Relaxed surfaces of NbMo (Cmmm)

Miller indices refer to the conventional cell with roughly a = 3.2 Å, b = 4.6 Å, c = 4.5 Å. A slab's termination, or an adsorbate's site, needn't be the most stable one. Unless it was free, the lattice is the bulk crystal's, which may come from another functional.

A (001) slab (2 Mo and 2 Nb atoms), relaxed in RPBE with the first 2 atoms held:
4
Lattice="2.8233 0 0 -0.9569 2.6561 0 0 0 21.6058" pbc="T T F"
Mo 0.933 1.328 6.243
Nb 0 0 8.415
Mo 0.933 1.328 10.718
Nb 0 0 12.898

A (001) slab with N added as an adsorbate (12 Mo, 1 N and 12 Nb atoms), relaxed in RPBE with the first 12 atoms held:
25
Lattice="3.7327 5.3123 0 -6.6034 2.6561 0 0 0 21.6058" pbc="T T F"
Mo -1.89 1.328 6.243
Mo 0.933 1.328 6.243
Mo -2.847 3.984 6.243
Mo -0.024 3.984 6.243
Mo 2.8 3.984 6.243
Mo -0.981 6.64 6.243
Nb 0 0 8.415
Nb -3.78 2.656 8.415
Nb -0.957 2.656 8.415
Nb 1.866 2.656 8.415
Nb -1.914 5.312 8.415
Nb 0.909 5.312 8.415
Mo -0.024 3.984 10.649
Mo -1.89 1.328 10.696
Mo -5.656 3.979 10.744
Mo -2.839 3.98 10.725
Mo 2.792 3.989 10.725
Mo -0.995 6.645 10.744
Nb -0.949 2.659 12.932
Nb -4.709 5.281 12.896
Nb -1.942 5.343 12.896
Nb 0.901 5.31 12.932
Nb -0.031 0.042 12.993
Nb -3.749 2.614 12.993
N -1.89 1.328 14.071

A (001) slab with N added as an adsorbate (12 Mo, 1 N and 12 Nb atoms), relaxed in RPBE with the first 12 atoms held:
25
Lattice="3.7327 5.3123 0 -6.6034 2.6561 0 0 0 21.6058" pbc="T T F"
Nb 0 0 6.232
Nb -3.78 2.656 6.232
Nb -0.957 2.656 6.232
Nb 1.866 2.656 6.232
Nb -1.914 5.312 6.232
Nb 0.909 5.312 6.232
Mo -1.89 1.328 8.415
Mo 0.933 1.328 8.415
Mo -2.847 3.984 8.415
Mo -0.024 3.984 8.415
Mo 2.8 3.984 8.415
Mo -0.981 6.64 8.415
Nb -3.778 2.657 10.708
Nb -0.953 2.658 10.724
Nb 1.872 2.669 10.731
Nb -1.91 5.308 10.669
Nb 0.904 5.313 10.723
Nb 3.725 5.308 10.718
Mo -1.811 1.29 12.932
Mo -2.862 3.95 12.944
Mo 2.796 4.022 12.873
Mo -0.975 6.679 12.941
Mo 0.824 1.396 12.98
Mo -0.018 3.999 12.953
N -4.28 3.019 13.953
